Relaxed structures from a DFT study of the ligand transfer F* + NbCl5 → Cl* + NbFCl4, which hands Cl to the added Al atom (originally bonded to 5 F) on α-AlF3(01-12) with one added AlF3 unit

They can include metastable forms and reference structures, such as a clean host or a free molecule. Learned potentials proposed many of the starting structures, and made any amorphous part.

A slab (Al49Cl5F147Nb), relaxed in r2SCAN+rVV10 with the first 56 atoms held:
202
Lattice="13.872 0 0 0.5614 13.8607 0 0 0 30" pbc="T T F"
F 6.68 0.451 6
F 13.616 0.451 6.001
F 3.353 3.916 6
F 10.285 3.914 6.001
F 6.958 7.379 6.001
F 13.898 7.383 6
F 3.633 10.847 6
F 10.57 10.849 6
F 1.965 0.369 7.363
F 8.901 0.369 7.363
F 3.991 1.794 7.396
F 10.927 1.794 7.397
F 5.574 3.834 7.363
F 12.509 3.834 7.362
F 0.663 5.26 7.395
F 7.6 5.259 7.396
F 2.246 7.3 7.363
F 9.181 7.299 7.362
F 4.272 8.725 7.396
F 11.207 8.725 7.395
F 5.854 10.765 7.363
F 12.791 10.765 7.363
F 0.944 12.19 7.396
F 7.88 12.19 7.396
Al 0.153 0.141 7.579
Al 7.089 0.141 7.579
Al 3.762 3.606 7.579
Al 10.697 3.606 7.58
Al 0.434 7.072 7.579
Al 7.37 7.071 7.579
Al 4.042 10.536 7.579
Al 10.978 10.537 7.579
Al 3.605 0.18 7.966
Al 10.541 0.18 7.967
Al 0.277 3.646 7.966
Al 7.214 3.645 7.967
Al 3.886 7.111 7.966
Al 10.822 7.111 7.965
Al 0.559 10.576 7.966
Al 7.494 10.576 7.966
F 6.93 1.913 8.076
F 13.866 1.913 8.076
F 2.002 3.298 8.083
F 8.938 3.297 8.086
F 3.603 5.378 8.076
F 10.539 5.378 8.075
F 5.611 6.763 8.085
F 12.546 6.763 8.082
F 7.211 8.843 8.075
F 14.147 8.843 8.077
F 2.283 10.227 8.084
F 9.219 10.228 8.083
F 3.883 12.308 8.076
F 10.819 12.308 8.077
F 5.891 13.693 8.084
F 12.827 13.693 8.084
F 11.036 3.35 9.427
F 0.815 6.844 9.402
F 4.415 10.253 9.419
F 11.351 10.277 9.429
F 8.044 13.728 9.417
F 4.086 3.346 9.457
F 7.72 6.821 9.467
F 1.082 13.786 9.463
F 3.289 0.622 9.602
F 10.251 0.605 9.624
F 13.894 4.012 9.613
F 6.945 4.072 9.615
F 3.584 7.53 9.616
F 10.501 7.535 9.611
F 7.179 10.977 9.621
F 14.116 10.957 9.623
F 5.474 0.592 10.841
F 4.559 12.388 10.829
F 12.408 0.618 10.941
F 7.654 2.001 10.879
F 4.266 5.46 10.883
F 11.21 5.485 10.893
F 5.731 7.517 10.944
F 12.656 7.591 10.878
F 2.399 10.973 10.887
F 9.336 11 10.881
F 11.501 12.418 10.893
F 9.076 4.081 10.986
F 0.947 8.939 10.959
F 7.864 8.932 10.964
Al 7.223 0.269 11.132
F 0.69 2.023 11.101
F 2.127 4.054 11.102
Al 0.532 7.217 11.123
Al 4.151 10.655 11.134
Al 11.088 10.679 11.148
Al 0.283 0.255 11.224
Al 3.908 3.721 11.211
Al 10.817 3.743 11.16
Al 7.475 7.187 11.233
Al 3.759 0.255 11.301
Al 7.355 3.725 11.346
Al 10.945 7.225 11.345
Al 10.69 0.286 11.369
Al 0.371 3.778 11.353
F 13.941 5.543 11.431
Al 4.007 7.189 11.35
Al 0.685 10.666 11.379
Al 7.623 10.67 11.36
F 5.637 3.33 11.537
F 12.511 3.364 11.509
F 3.513 2.003 11.644
F 10.403 2.047 11.636
F 7.079 5.466 11.641
F 2.245 6.858 11.578
F 9.207 6.862 11.614
F 3.758 8.961 11.613
F 10.676 8.987 11.612
F 12.8 10.341 11.631
F 5.864 10.357 11.622
F 7.375 12.442 11.607
F 14.302 12.403 11.582
F 2.585 13.768 11.592
F 9.494 13.803 11.621
F 6.891 0.741 12.88
F 14.105 7.499 12.914
F 3.829 11.136 12.873
F 10.789 11.167 12.886
F 13.884 0.493 12.98
F 3.882 4.175 12.951
F 10.7 4.199 12.951
F 7.215 7.55 12.998
F 4.79 13.748 12.99
F 11.075 0.021 13.093
F 7.672 3.418 13.095
F 0.369 3.933 13.116
F 4.358 6.915 13.059
F 11.336 6.957 13.055
F 1.056 10.426 13.118
F 8.019 10.442 13.075
F 2.197 0.64 14.246
F 4.332 2.039 14.311
F 2.334 7.498 14.339
F 9.058 0.648 14.396
F 11.244 2.176 14.422
F 9.311 7.596 14.396
F 4.508 9.048 14.398
F 11.465 9.104 14.356
F 5.971 11.055 14.411
F 8.154 12.537 14.417
Al 7.325 0.395 14.518
F 2.221 3.409 14.471
F 7.832 5.518 14.48
Al 4.242 10.778 14.514
Al 11.182 10.834 14.538
F 12.933 11.045 14.508
Al 10.931 3.896 14.647
Al 0.616 7.318 14.593
F 1.271 12.509 14.601
Al 3.914 0.332 14.722
Al 0.436 0.395 14.733
F 13.926 2.133 14.682
Al 3.966 3.78 14.705
F 5.734 4.037 14.731
Al 7.577 7.295 14.761
Al 10.841 0.416 14.919
Al 0.534 3.807 14.902
Al 7.502 3.801 14.885
Al 4.095 7.277 14.876
Al 11.039 7.378 14.877
Al 7.747 10.782 14.905
F 0.893 5.585 15.02
Al 0.827 10.78 14.988
F 5.674 0.071 15.117
F 9.28 3.503 15.081
F 3.722 5.49 15.099
F 10.689 5.577 15.094
F 5.852 6.959 15.067
F 12.832 7.014 15.06
F 7.364 9.038 15.06
F 2.638 10.459 15.138
F 9.556 10.49 15.113
F 4.116 12.462 15.119
F 11.044 12.481 15.148
F 12.606 0.087 15.175
F 7.194 2.02 15.191
F 12.631 4.137 15.157
F 0.514 8.962 15.153
F 1.071 0.82 16.411
F 3.506 0.832 16.386
F 3.588 3.251 16.413
F 3.73 7.719 16.444
F 10.477 0.885 16.479
F 10.89 7.828 16.472
F 7.453 11.232 16.483
F 1.051 3.369 16.577
F 7.387 4.108 16.608
F 0.543 11.082 16.597
Al 2.296 2.063 16.983
Cl 8.029 7.083 17.047
Cl 9.896 4.57 18.062
Cl 5.416 5.499 18.238
Nb 7.651 5.032 18.504
F 2.355 2.03 18.611
Cl 7.287 3.01 19.464
Cl 8.004 6.274 20.342

A slab (Al49Cl5F147Nb), relaxed in r2SCAN+rVV10 with the first 56 atoms held:
202
Lattice="13.872 0 0 0.5614 13.8607 0 0 0 30" pbc="T T F"
F 6.68 0.451 6
F 13.616 0.451 6.001
F 3.353 3.916 6
F 10.285 3.914 6.001
F 6.958 7.379 6.001
F 13.898 7.383 6
F 3.633 10.847 6
F 10.57 10.849 6
F 1.965 0.369 7.363
F 8.901 0.369 7.363
F 3.991 1.794 7.396
F 10.927 1.794 7.397
F 5.574 3.834 7.363
F 12.509 3.834 7.362
F 0.663 5.26 7.395
F 7.6 5.259 7.396
F 2.246 7.3 7.363
F 9.181 7.299 7.362
F 4.272 8.725 7.396
F 11.207 8.725 7.395
F 5.854 10.765 7.363
F 12.791 10.765 7.363
F 0.944 12.19 7.396
F 7.88 12.19 7.396
Al 0.153 0.141 7.579
Al 7.089 0.141 7.579
Al 3.762 3.606 7.579
Al 10.697 3.606 7.58
Al 0.434 7.072 7.579
Al 7.37 7.071 7.579
Al 4.042 10.536 7.579
Al 10.978 10.537 7.579
Al 3.605 0.18 7.966
Al 10.541 0.18 7.967
Al 0.277 3.646 7.966
Al 7.214 3.645 7.967
Al 3.886 7.111 7.966
Al 10.822 7.111 7.965
Al 0.559 10.576 7.966
Al 7.494 10.576 7.966
F 6.93 1.913 8.076
F 13.866 1.913 8.076
F 2.002 3.298 8.083
F 8.938 3.297 8.086
F 3.603 5.378 8.076
F 10.539 5.378 8.075
F 5.611 6.763 8.085
F 12.546 6.763 8.082
F 7.211 8.843 8.075
F 14.147 8.843 8.077
F 2.283 10.227 8.084
F 9.219 10.228 8.083
F 3.883 12.308 8.076
F 10.819 12.308 8.077
F 5.891 13.693 8.084
F 12.827 13.693 8.084
F 11.038 3.351 9.422
F 0.814 6.844 9.404
F 7.737 6.806 9.427
F 4.423 10.249 9.412
F 8.04 13.737 9.424
F 4.087 3.348 9.459
F 11.332 10.297 9.472
F 1.085 13.786 9.459
F 3.288 0.623 9.602
F 10.252 0.586 9.626
F 13.887 4.005 9.613
F 6.947 4.062 9.624
F 3.56 7.528 9.613
F 10.5 7.536 9.612
F 7.202 10.996 9.622
F 14.108 10.96 9.614
F 5.471 0.594 10.842
F 4.561 12.387 10.827
F 12.409 0.614 10.935
F 7.646 2.011 10.911
F 4.26 5.465 10.885
F 11.199 5.489 10.886
F 5.716 7.517 10.872
F 12.656 7.589 10.886
F 7.866 8.943 10.902
F 2.408 10.971 10.859
F 9.068 4.093 10.979
F 0.96 8.931 10.959
F 9.348 11.007 10.973
F 11.503 12.408 10.953
Al 7.22 0.275 11.144
F 0.685 2.019 11.116
F 2.12 4.051 11.085
Al 0.529 7.211 11.128
Al 7.467 7.2 11.146
Al 4.156 10.655 11.122
Al 0.281 0.252 11.219
Al 3.903 3.723 11.214
Al 10.808 3.743 11.151
Al 11.102 10.674 11.24
Al 3.758 0.257 11.299
Al 4.002 7.189 11.344
Al 10.94 7.222 11.347
Al 0.692 10.664 11.339
Al 10.687 0.285 11.372
Al 7.354 3.737 11.385
Al 0.366 3.776 11.352
F 13.937 5.539 11.423
Al 7.626 10.675 11.366
F 12.506 3.37 11.512
F 3.51 2.004 11.644
F 10.396 2.049 11.615
F 5.63 3.353 11.559
F 7.073 5.5 11.624
F 2.244 6.858 11.595
F 9.183 6.881 11.608
F 3.761 8.961 11.61
F 10.677 8.969 11.634
F 5.863 10.349 11.607
F 12.834 10.314 11.637
F 7.366 12.443 11.619
F 14.309 12.395 11.567
F 2.584 13.765 11.587
F 9.488 13.807 11.625
F 6.874 0.741 12.887
F 3.839 4.187 12.948
F 10.681 4.198 12.929
F 14.098 7.473 12.93
F 7.124 7.645 12.884
F 3.832 11.131 12.869
F 13.888 0.457 12.981
F 10.889 11.082 13.004
F 4.781 13.744 12.99
F 11.084 0.05 13.081
F 7.68 3.491 13.133
F 0.376 3.945 13.113
F 4.374 6.927 13.065
F 11.328 6.939 13.059
F 1.123 10.447 13.075
F 7.958 10.394 13.089
F 2.189 0.626 14.243
F 4.312 2.041 14.306
F 9.266 7.599 14.338
F 9.045 0.673 14.386
F 11.249 2.175 14.38
F 2.321 7.491 14.382
F 4.498 9.042 14.39
F 11.471 9.054 14.414
F 5.972 11.017 14.433
F 8.125 12.545 14.434
Al 7.316 0.416 14.529
F 2.214 3.421 14.488
F 7.838 5.605 14.51
Al 7.534 7.339 14.537
Al 4.249 10.775 14.507
F 13.003 11.079 14.493
Al 10.913 3.879 14.619
Al 0.593 7.307 14.615
Al 3.912 0.336 14.721
Al 0.43 0.406 14.731
F 13.925 2.135 14.658
Al 3.97 3.784 14.704
F 5.718 4.056 14.668
F 1.284 12.503 14.673
Al 11.231 10.799 14.769
Al 10.828 0.428 14.897
Al 0.522 3.807 14.901
Al 4.097 7.274 14.891
Al 11.007 7.357 14.878
Al 0.853 10.765 14.864
Al 7.749 10.78 14.923
Al 7.484 3.845 15.014
F 0.869 5.583 15.036
F 5.657 0.074 15.121
F 9.288 3.509 15.11
F 12.618 4.126 15.142
F 3.735 5.503 15.11
F 10.681 5.557 15.06
F 5.895 6.999 15.102
F 12.812 7.036 15.123
F 0.503 8.997 15.066
F 2.635 10.452 15.134
F 9.504 10.474 15.062
F 4.114 12.452 15.114
F 11.017 12.535 15.086
F 12.608 0.086 15.162
F 7.173 2.028 15.2
F 7.399 8.975 15.159
F 1.059 0.824 16.405
F 3.488 0.831 16.382
F 3.581 3.256 16.417
F 10.507 0.924 16.459
F 3.765 7.741 16.457
F 10.643 7.651 16.475
F 7.428 11.207 16.5
F 1.031 3.365 16.578
F 7.346 4.23 16.625
F 0.636 10.995 16.59
Al 2.292 2.073 16.981
Cl 11.546 10.459 17.076
Cl 13.973 8.457 18.045
Cl 13.231 12.977 18.336
Nb 13.616 10.719 18.512
F 2.318 2.006 18.608
Cl 1.813 10.981 19.404
Cl 12.414 10.379 20.378
